Relaxed structures from a DFT study of In on Ir's site at the intrinsic stacking fault on (111) in Ir (Fm-3m)

They can include metastable forms and reference structures, such as a clean host or a free molecule. Learned potentials proposed many of the starting structures, and made any amorphous part.

A guest at one site (InIr131), relaxed in r2SCAN:
132
Lattice="8.1569 -4.7094 0 0 9.4187 0 0 0 24.4309" pbc="T T T"
Ir 5.437 -3.138 2.21
Ir 1.359 -0.785 2.211
Ir 4.08 -0.786 2.212
Ir 6.795 -0.784 2.21
Ir 0 1.57 2.211
Ir 2.719 1.57 2.211
Ir 5.439 1.571 2.21
Ir 1.359 3.926 2.212
Ir 4.08 3.925 2.21
Ir 6.796 3.924 2.212
Ir 0.001 6.277 2.21
Ir 2.718 6.277 2.21
Ir 6.798 -3.926 4.425
Ir 2.719 -1.568 4.425
Ir 5.44 -1.571 4.434
Ir 1.359 0.785 4.433
Ir 4.078 0.784 4.425
Ir 6.797 0.785 4.427
Ir 0.001 3.139 4.425
Ir 2.718 3.139 4.425
Ir 5.435 3.138 4.434
Ir 1.359 5.497 4.434
Ir 4.078 5.494 4.427
Ir 0 7.85 4.425
Ir 6.785 -2.347 6.636
Ir 4.091 2.362 6.636
Ir 1.359 7.05 6.636
Ir -0.001 0 6.653
Ir 2.72 0 6.653
Ir 5.436 0.004 6.651
Ir 8.155 -0.004 6.651
Ir 1.359 2.355 6.653
Ir 6.802 2.355 6.651
Ir 2.721 4.706 6.651
Ir 5.44 4.713 6.651
Ir 4.074 7.064 6.651
Ir 8.136 -3.128 8.84
Ir 2.74 1.582 8.84
Ir 1.359 8.61 8.84
Ir 5.437 -3.137 8.864
Ir 4.069 -0.779 8.874
Ir 6.795 -0.786 8.864
Ir 5.439 1.572 8.864
Ir 1.359 3.913 8.874
Ir 4.081 3.924 8.864
Ir 6.807 3.93 8.874
Ir 0.002 6.277 8.864
Ir 2.717 6.277 8.864
Ir 5.442 -1.572 11.087
Ir 8.142 -1.525 11.087
In 1.359 0.785 11.114
Ir 4.124 0.776 11.087
Ir 6.797 0.785 11.085
Ir 5.434 3.137 11.087
Ir 8.126 3.104 11.087
Ir 2.734 3.184 11.087
Ir 1.359 5.499 11.087
Ir 4.078 5.494 11.085
Ir 6.751 5.485 11.087
Ir 2.75 7.814 11.087
Ir 4.069 -0.78 13.335
Ir 6.8 -0.781 13.342
Ir 5.44 1.566 13.342
Ir 8.152 1.57 13.342
Ir 1.359 3.914 13.335
Ir 4.076 3.928 13.342
Ir 6.806 3.93 13.335
Ir 2.723 6.28 13.342
Ir 5.436 6.275 13.342
Ir 8.119 -3.118 13.364
Ir 2.757 1.592 13.364
Ir 1.359 8.59 13.364
Ir 1.359 0.785 15.538
Ir 2.724 -1.57 15.561
Ir 5.438 -1.57 15.557
Ir 4.081 0.78 15.561
Ir 6.797 0.785 15.558
Ir 0.003 3.144 15.561
Ir 2.716 3.144 15.561
Ir 5.438 3.14 15.557
Ir 8.152 3.14 15.561
Ir 1.359 5.494 15.557
Ir 4.078 5.494 15.558
Ir 6.795 5.49 15.561
Ir 4.079 -2.355 17.77
Ir 6.796 -2.354 17.771
Ir 0.002 0.001 17.766
Ir 2.717 0.001 17.766
Ir 5.438 0 17.77
Ir 1.359 2.353 17.766
Ir 4.08 2.356 17.771
Ir 6.797 2.355 17.77
Ir 0 4.71 17.77
Ir 2.719 4.71 17.77
Ir 5.438 4.709 17.77
Ir 1.359 7.062 17.771
Ir 5.438 -3.14 19.991
Ir 1.359 -0.784 19.991
Ir 4.079 -0.785 19.991
Ir 6.798 -0.785 19.991
Ir 0.001 1.569 19.991
Ir 2.718 1.569 19.991
Ir 5.437 1.57 19.991
Ir 1.359 3.925 19.991
Ir 4.078 3.924 19.991
Ir 6.797 3.924 19.991
Ir 0 6.28 19.991
Ir 2.719 6.28 19.991
Ir 6.797 -3.925 22.207
Ir 2.719 -1.57 22.207
Ir 5.437 -1.569 22.208
Ir 1.359 0.785 22.207
Ir 4.079 0.785 22.207
Ir 6.797 0.785 22.206
Ir 0 3.14 22.207
Ir 2.719 3.14 22.207
Ir 5.439 3.14 22.208
Ir 1.359 5.493 22.208
Ir 4.078 5.494 22.206
Ir 0 7.849 22.207
Ir 4.078 -2.354 24.425
Ir 6.797 -2.355 24.425
Ir 0.002 0.001 24.422
Ir 2.717 0.001 24.422
Ir 5.438 0 24.425
Ir 1.359 2.353 24.422
Ir 4.078 2.355 24.425
Ir 6.797 2.355 24.425
Ir 0 4.709 24.425
Ir 2.719 4.709 24.425
Ir 5.438 4.709 24.425
Ir 1.359 7.064 24.425

A guest at one site (InIr131), relaxed in r2SCAN:
132
Lattice="8.1569 -4.7094 0 0 9.4187 0 0 0 24.4309" pbc="T T T"
Ir 5.438 -3.14 2.209
Ir 1.358 -0.785 2.205
Ir 4.08 -0.785 2.205
Ir 6.8 -0.786 2.215
Ir -0.001 1.569 2.205
Ir 2.719 1.57 2.211
Ir 5.438 1.569 2.205
Ir 1.36 3.925 2.205
Ir 4.078 3.925 2.205
Ir 6.795 3.923 2.215
Ir 0 6.279 2.209
Ir 2.719 6.282 2.215
Ir 6.799 -3.922 4.43
Ir 5.435 -1.569 4.43
Ir 8.148 -1.564 4.412
Ir 1.359 0.785 4.425
Ir 4.079 0.785 4.425
Ir 6.795 0.788 4.43
Ir 2.719 3.14 4.425
Ir 5.447 3.145 4.412
Ir 1.358 5.491 4.43
Ir 4.08 5.491 4.43
Ir 0.003 7.849 4.43
Ir 2.719 7.838 4.412
Ir 2.719 -0.031 6.612
Ir 1.333 2.37 6.612
Ir 4.105 2.37 6.612
Ir 6.795 -2.352 6.652
Ir 0.008 0.005 6.663
Ir 5.43 0.005 6.663
Ir 8.153 0.001 6.652
Ir 6.8 2.357 6.652
Ir 2.719 4.7 6.663
Ir 5.442 4.71 6.652
Ir 1.361 7.06 6.652
Ir 4.077 7.06 6.652
Ir 5.438 -3.14 8.87
Ir 8.121 -3.138 8.875
Ir 4.095 -0.817 8.875
Ir 6.797 -0.785 8.876
In 2.719 1.57 8.876
Ir 5.474 1.572 8.875
Ir 6.798 3.925 8.876
Ir 1.34 3.955 8.875
Ir 4.098 3.955 8.875
Ir 0 6.279 8.87
Ir 2.719 6.279 8.876
Ir 1.343 8.602 8.875
Ir 6.796 -3.922 11.093
Ir 2.719 -1.558 11.087
Ir 5.437 -1.572 11.093
Ir 1.33 0.768 11.134
Ir 4.108 0.768 11.134
Ir 6.799 0.787 11.093
Ir 0.01 3.134 11.087
Ir 5.428 3.134 11.087
Ir 2.719 3.174 11.134
Ir 1.357 5.494 11.093
Ir 4.081 5.494 11.093
Ir 0.001 7.846 11.093
Ir 5.438 -3.14 13.34
Ir 8.15 -3.136 13.348
Ir 4.079 -0.792 13.348
Ir 6.797 -0.785 13.342
Ir 2.719 1.57 13.326
Ir 5.444 1.573 13.348
Ir 1.354 3.928 13.348
Ir 4.084 3.928 13.348
Ir 6.798 3.925 13.342
Ir 0 6.279 13.34
Ir 2.719 6.279 13.342
Ir 1.359 8.627 13.348
Ir 6.798 -3.923 15.553
Ir 5.437 -1.57 15.553
Ir 8.156 -1.569 15.559
Ir 1.361 0.786 15.554
Ir 4.077 0.786 15.554
Ir 6.797 0.786 15.553
Ir 2.719 3.138 15.554
Ir 5.439 3.14 15.559
Ir 1.359 5.493 15.553
Ir 4.079 5.493 15.553
Ir 0.001 7.849 15.553
Ir 2.719 7.848 15.559
Ir 4.079 -2.354 17.767
Ir 6.798 -2.355 17.767
Ir 0 0 17.765
Ir 2.719 0 17.766
Ir 5.438 0 17.765
Ir 1.36 2.354 17.766
Ir 4.078 2.354 17.766
Ir 6.796 2.354 17.767
Ir 0.001 4.709 17.767
Ir 2.719 4.71 17.765
Ir 5.437 4.709 17.767
Ir 1.359 7.065 17.767
Ir 5.438 -3.14 19.986
Ir 1.36 -0.785 19.987
Ir 4.078 -0.785 19.987
Ir 6.796 -0.784 19.989
Ir 0 1.57 19.987
Ir 2.719 1.57 19.989
Ir 5.438 1.57 19.987
Ir 1.359 3.925 19.987
Ir 4.079 3.925 19.987
Ir 6.798 3.925 19.989
Ir 0 6.279 19.986
Ir 2.719 6.278 19.989
Ir 6.798 -3.924 22.206
Ir 2.719 -1.57 22.205
Ir 5.437 -1.569 22.206
Ir 1.36 0.785 22.202
Ir 4.078 0.785 22.202
Ir 6.797 0.785 22.206
Ir 0 3.14 22.205
Ir 2.719 3.139 22.202
Ir 5.438 3.14 22.205
Ir 1.36 5.494 22.206
Ir 4.078 5.494 22.206
Ir 0.001 7.849 22.206
Ir 6.796 -2.354 24.422
Ir 0 0 24.423
Ir 2.719 0.001 24.422
Ir 5.438 0 24.423
Ir 8.156 0 24.422
Ir 1.36 2.354 24.422
Ir 4.078 2.354 24.422
Ir 6.798 2.356 24.422
Ir 2.719 4.709 24.423
Ir 5.439 4.71 24.422
Ir 1.36 7.063 24.422
Ir 4.078 7.063 24.422

A guest at one site (InIr131), relaxed in r2SCAN:
132
Lattice="8.1569 -4.7094 0 0 9.4187 0 0 0 24.4309" pbc="T T T"
Ir 5.429 -3.134 2.192
Ir 1.36 -0.785 2.205
Ir 4.077 -0.781 2.21
Ir 6.795 -0.788 2.21
Ir 0 1.571 2.205
Ir 2.728 1.575 2.192
Ir 5.442 1.569 2.21
Ir 1.362 3.921 2.21
Ir 4.08 3.928 2.21
Ir 6.797 3.924 2.205
Ir 0 6.269 2.192
Ir 2.715 6.279 2.21
Ir 6.773 -3.91 4.388
Ir 2.712 -1.566 4.438
Ir 5.435 -1.57 4.429
Ir 1.384 0.799 4.388
Ir 4.08 0.787 4.429
Ir 6.799 0.782 4.429
Ir 0 3.132 4.438
Ir 2.722 3.14 4.429
Ir 5.445 3.144 4.438
Ir 1.358 5.492 4.429
Ir 4.077 5.497 4.429
Ir 0 7.821 4.388
Ir 4.078 -2.354 6.659
Ir 6.777 -2.32 6.66
In 0 0 6.651
Ir 2.759 0 6.66
Ir 5.438 0 6.659
Ir 6.778 2.32 6.66
Ir 1.38 2.389 6.66
Ir 4.079 2.355 6.659
Ir 0 4.709 6.659
Ir 2.719 4.709 6.659
Ir 5.398 4.71 6.66
Ir 1.379 7.029 6.66
Ir 5.444 -3.143 8.87
Ir 1.379 -0.796 8.922
Ir 4.08 -0.788 8.88
Ir 6.799 -0.782 8.88
Ir 0 1.592 8.922
Ir 2.712 1.566 8.87
Ir 5.434 1.57 8.88
Ir 1.358 3.928 8.88
Ir 4.077 3.921 8.88
Ir 6.778 3.913 8.922
Ir 0 6.287 8.87
Ir 2.723 6.279 8.88
Ir 6.793 -3.922 11.103
Ir 2.728 -1.575 11.112
Ir 5.443 -1.569 11.091
Ir 1.364 0.787 11.103
Ir 4.077 0.78 11.091
Ir 6.794 0.789 11.091
Ir 2.714 3.14 11.091
Ir 5.428 3.134 11.112
Ir 0 3.151 11.112
Ir 1.362 5.498 11.091
Ir 4.08 5.49 11.091
Ir 0 7.844 11.103
Ir 5.436 -3.138 13.342
Ir 1.362 -0.786 13.341
Ir 4.077 -0.785 13.339
Ir 6.798 -0.786 13.339
Ir 0 1.573 13.341
Ir 2.721 1.571 13.342
Ir 5.438 1.571 13.339
Ir 1.359 3.924 13.339
Ir 4.08 3.924 13.339
Ir 6.795 3.923 13.341
Ir 0 6.277 13.342
Ir 2.719 6.28 13.339
Ir 5.439 -1.57 15.55
Ir 4.078 0.783 15.55
Ir 6.796 0.786 15.55
Ir 2.717 3.14 15.55
Ir 1.36 5.496 15.55
Ir 4.079 5.493 15.55
Ir 6.798 -3.925 15.55
Ir 2.72 -1.57 15.553
Ir 1.359 0.785 15.55
Ir 0 3.141 15.553
Ir 5.437 3.139 15.553
Ir 0 7.849 15.55
Ir 4.078 -2.354 17.765
Ir 6.797 -2.355 17.764
Ir 0 0 17.762
Ir 2.719 0 17.764
Ir 5.438 0 17.761
Ir 1.36 2.355 17.764
Ir 4.079 2.355 17.765
Ir 6.798 2.355 17.764
Ir 0 4.709 17.765
Ir 2.719 4.709 17.761
Ir 5.438 4.71 17.764
Ir 1.359 7.064 17.764
Ir 5.438 -3.14 19.985
Ir 1.359 -0.784 19.982
Ir 4.079 -0.785 19.986
Ir 6.797 -0.785 19.986
Ir 0 1.569 19.982
Ir 2.719 1.57 19.985
Ir 5.438 1.569 19.986
Ir 1.36 3.925 19.986
Ir 4.078 3.925 19.986
Ir 6.798 3.925 19.982
Ir 0 6.279 19.985
Ir 2.719 6.279 19.986
Ir 6.798 -3.925 22.202
Ir 2.718 -1.57 22.203
Ir 5.436 -1.569 22.202
Ir 1.359 0.784 22.202
Ir 4.08 0.786 22.202
Ir 6.798 0.783 22.202
Ir 0 3.139 22.203
Ir 2.721 3.14 22.202
Ir 5.438 3.14 22.203
Ir 1.359 5.492 22.202
Ir 4.077 5.495 22.202
Ir 0 7.85 22.202
Ir 4.08 -2.356 24.426
Ir 6.798 -2.354 24.415
Ir 0 0 24.422
Ir 2.719 -0.001 24.415
Ir 5.438 0 24.42
Ir 1.359 2.355 24.415
Ir 4.077 2.354 24.426
Ir 6.797 2.355 24.415
Ir 0 4.712 24.426
Ir 2.719 4.709 24.42
Ir 5.438 4.708 24.415
Ir 1.36 7.065 24.415

A guest at one site (InIr131), relaxed in r2SCAN:
132
Lattice="8.1569 -4.7094 0 0 9.4187 0 0 0 24.4309" pbc="T T T"
Ir 0.008 0.005 -0.002
Ir 5.43 0.005 -0.002
Ir 2.719 4.7 -0.002
Ir 5.438 -3.14 2.215
Ir 8.117 -3.139 2.215
Ir 4.098 -0.819 2.215
Ir 6.798 -0.785 2.215
In 2.719 1.57 2.217
Ir 5.478 1.57 2.215
Ir 6.797 3.924 2.215
Ir 1.339 3.959 2.215
Ir 4.098 3.959 2.215
Ir 0 6.279 2.215
Ir 2.719 6.279 2.215
Ir 1.34 8.599 2.215
Ir 2.719 -1.56 4.431
Ir 5.441 -1.571 4.441
Ir 6.8 0.783 4.441
Ir 0.008 3.135 4.431
Ir 5.43 3.135 4.431
Ir 8.154 3.138 4.441
Ir 1.36 5.498 4.441
Ir 4.078 5.498 4.441
Ir 6.795 5.492 4.441
Ir 1.335 0.771 4.481
Ir 4.103 0.771 4.481
Ir 2.719 3.168 4.481
Ir 4.081 -2.351 6.664
Ir 6.8 -2.359 6.664
Ir 2.719 -0.001 6.668
Ir 5.447 -0.005 6.682
Ir 1.358 2.355 6.668
Ir 4.08 2.355 6.668
Ir 6.795 2.351 6.664
Ir 0.005 4.709 6.664
Ir 2.719 4.72 6.682
Ir 5.433 4.709 6.664
Ir 8.148 4.704 6.682
Ir 1.357 7.068 6.664
Ir 5.438 -3.14 8.88
Ir 1.36 -0.785 8.885
Ir 4.077 -0.785 8.885
Ir 6.796 -0.784 8.875
Ir 0 1.571 8.885
Ir 2.719 1.57 8.877
Ir 5.438 1.571 8.885
Ir 1.359 3.924 8.885
Ir 4.079 3.924 8.885
Ir 6.799 3.925 8.875
Ir 0 6.279 8.88
Ir 2.719 6.278 8.875
Ir 2.719 -1.569 11.091
Ir 5.44 -1.571 11.092
Ir 1.36 0.785 11.091
Ir 4.078 0.785 11.091
Ir 6.799 0.784 11.092
Ir 0.001 3.139 11.091
Ir 2.719 3.139 11.091
Ir 5.437 3.139 11.091
Ir 8.155 3.139 11.092
Ir 1.36 5.496 11.092
Ir 4.078 5.496 11.092
Ir 6.796 5.493 11.092
Ir 5.438 -3.14 13.332
Ir 1.358 -0.785 13.335
Ir 4.08 -0.785 13.335
Ir 6.797 -0.785 13.336
Ir -0.001 1.569 13.335
Ir 2.719 1.57 13.333
Ir 5.439 1.569 13.335
Ir 1.36 3.926 13.335
Ir 4.078 3.926 13.335
Ir 6.798 3.925 13.336
Ir 0 6.279 13.332
Ir 2.719 6.278 13.336
Ir 6.797 -3.925 15.547
Ir 2.719 -1.571 15.546
Ir 5.439 -1.57 15.547
Ir 1.361 0.786 15.542
Ir 4.077 0.786 15.542
Ir 6.798 0.784 15.547
Ir -0.001 3.14 15.546
Ir 2.719 3.138 15.542
Ir 5.439 3.14 15.546
Ir 1.36 5.495 15.547
Ir 4.078 5.495 15.547
Ir -0.001 7.849 15.547
Ir 6.797 -2.354 17.757
Ir 0.001 0 17.759
Ir 2.719 0 17.758
Ir 5.437 0 17.759
Ir 8.155 0 17.757
Ir 1.36 2.354 17.758
Ir 4.078 2.354 17.758
Ir 6.798 2.356 17.757
Ir 2.719 4.709 17.759
Ir 5.439 4.709 17.757
Ir 1.36 7.063 17.757
Ir 4.078 7.063 17.757
Ir 5.438 -3.14 19.98
Ir 1.359 -0.785 19.975
Ir 4.079 -0.785 19.975
Ir 6.799 -0.786 19.986
Ir 0 1.569 19.975
Ir 2.719 1.57 19.984
Ir 5.438 1.569 19.975
Ir 1.36 3.925 19.975
Ir 4.078 3.925 19.975
Ir 6.796 3.923 19.986
Ir 0 6.279 19.98
Ir 2.719 6.281 19.986
Ir 6.8 -3.92 22.201
Ir 5.433 -1.569 22.201
Ir 8.147 -1.564 22.183
Ir 1.359 0.785 22.197
Ir 4.079 0.785 22.197
Ir 6.795 0.789 22.201
Ir 2.719 3.14 22.197
Ir 5.447 3.145 22.183
Ir 1.357 5.49 22.201
Ir 4.081 5.49 22.201
Ir 0.005 7.849 22.201
Ir 2.719 7.838 22.183
Ir 6.795 -2.352 24.419
Ir 2.719 -0.027 24.381
Ir 8.154 0 24.419
Ir 1.336 2.368 24.381
Ir 4.102 2.368 24.381
Ir 6.799 2.357 24.419
Ir 5.441 4.71 24.419
Ir 1.361 7.061 24.419
Ir 4.077 7.061 24.419

A guest at one site (InIr131), relaxed in r2SCAN:
132
Lattice="8.1569 -4.7094 0 0 9.4187 0 0 0 24.4309" pbc="T T T"
Ir 5.446 -3.144 2.212
Ir 4.08 -0.788 2.221
Ir 6.799 -0.782 2.221
Ir 2.711 1.565 2.212
Ir 5.434 1.57 2.221
Ir 1.358 3.927 2.221
Ir 4.077 3.921 2.221
Ir 0 6.289 2.212
Ir 2.722 6.279 2.221
Ir 1.382 -0.798 2.261
Ir 0 1.596 2.261
Ir 6.775 3.911 2.261
Ir 6.796 -3.924 4.445
Ir 5.443 -1.57 4.44
Ir 1.361 0.786 4.445
Ir 4.076 0.781 4.44
Ir 6.795 0.789 4.44
Ir 2.714 3.139 4.44
Ir 1.362 5.498 4.44
Ir 4.081 5.49 4.44
Ir 0 7.847 4.445
Ir 2.73 -1.576 4.458
Ir 5.427 3.133 4.458
Ir 0 3.152 4.458
Ir 4.076 -2.353 6.659
Ir 6.797 -2.355 6.67
Ir 0 0 6.662
Ir 2.719 0 6.67
Ir 5.438 0 6.665
Ir 1.36 2.355 6.67
Ir 4.081 2.356 6.659
Ir 6.798 2.354 6.67
Ir 0 4.706 6.659
Ir 2.719 4.709 6.665
Ir 5.438 4.71 6.67
Ir 1.359 7.064 6.67
Ir 5.437 -3.139 8.876
Ir 1.359 -0.785 8.878
Ir 4.08 -0.786 8.879
Ir 6.798 -0.783 8.879
Ir 0 1.569 8.878
Ir 2.72 1.57 8.876
Ir 5.436 1.569 8.879
Ir 1.359 3.926 8.879
Ir 4.077 3.923 8.879
Ir 6.798 3.925 8.878
Ir 0 6.278 8.876
Ir 2.721 6.279 8.879
Ir 6.798 -3.925 11.091
Ir 2.718 -1.569 11.088
Ir 5.438 -1.57 11.088
Ir 1.359 0.784 11.091
Ir 4.078 0.785 11.088
Ir 6.797 0.785 11.088
Ir 0 3.139 11.088
Ir 2.719 3.14 11.088
Ir 5.439 3.14 11.088
Ir 1.36 5.494 11.088
Ir 4.079 5.494 11.088
Ir 0 7.85 11.091
Ir 5.439 -3.14 13.333
Ir 1.359 -0.784 13.33
Ir 4.078 -0.785 13.333
Ir 6.797 -0.785 13.333
Ir 0 1.569 13.33
Ir 2.718 1.569 13.333
Ir 5.438 1.57 13.333
Ir 1.36 3.924 13.333
Ir 4.079 3.925 13.333
Ir 6.798 3.925 13.33
Ir 0 6.28 13.333
Ir 2.719 6.279 13.333
Ir 6.798 -3.925 15.543
Ir 2.72 -1.57 15.545
Ir 5.436 -1.569 15.543
Ir 1.359 0.785 15.543
Ir 4.08 0.786 15.543
Ir 6.798 0.783 15.543
Ir 0 3.14 15.545
Ir 2.721 3.14 15.543
Ir 5.437 3.139 15.545
Ir 1.359 5.492 15.543
Ir 4.077 5.496 15.543
Ir 0 7.85 15.543
Ir 4.081 -2.356 17.762
Ir 6.798 -2.354 17.751
Ir 0 0 17.759
Ir 2.719 0 17.751
Ir 5.438 0 17.756
Ir 1.359 2.355 17.751
Ir 4.076 2.353 17.762
Ir 6.797 2.355 17.751
Ir 0 4.713 17.762
Ir 2.719 4.709 17.756
Ir 5.438 4.709 17.751
Ir 1.36 7.064 17.751
Ir 5.427 -3.133 19.963
Ir 1.361 -0.786 19.976
Ir 4.076 -0.781 19.981
Ir 6.795 -0.789 19.981
Ir 0 1.571 19.976
Ir 2.73 1.576 19.963
Ir 5.443 1.57 19.981
Ir 1.362 3.92 19.981
Ir 4.081 3.928 19.981
Ir 6.796 3.924 19.976
Ir 0 6.267 19.963
Ir 2.714 6.279 19.981
Ir 6.775 -3.911 22.16
Ir 2.711 -1.565 22.21
Ir 5.434 -1.57 22.2
Ir 1.382 0.798 22.16
Ir 4.08 0.788 22.2
Ir 6.799 0.782 22.2
Ir 0 3.13 22.21
Ir 2.722 3.14 22.2
Ir 5.446 3.144 22.21
Ir 1.358 5.491 22.2
Ir 4.077 5.497 22.2
Ir 0 7.823 22.16
Ir 4.078 -2.355 24.426
Ir 6.777 -2.32 24.426
In 0 0 24.426
Ir 2.759 0 24.426
Ir 5.438 0 24.426
Ir 6.777 2.32 24.426
Ir 1.379 2.389 24.426
Ir 4.078 2.355 24.426
Ir 0 4.709 24.426
Ir 2.719 4.709 24.426
Ir 5.398 4.709 24.426
Ir 1.379 7.03 24.426
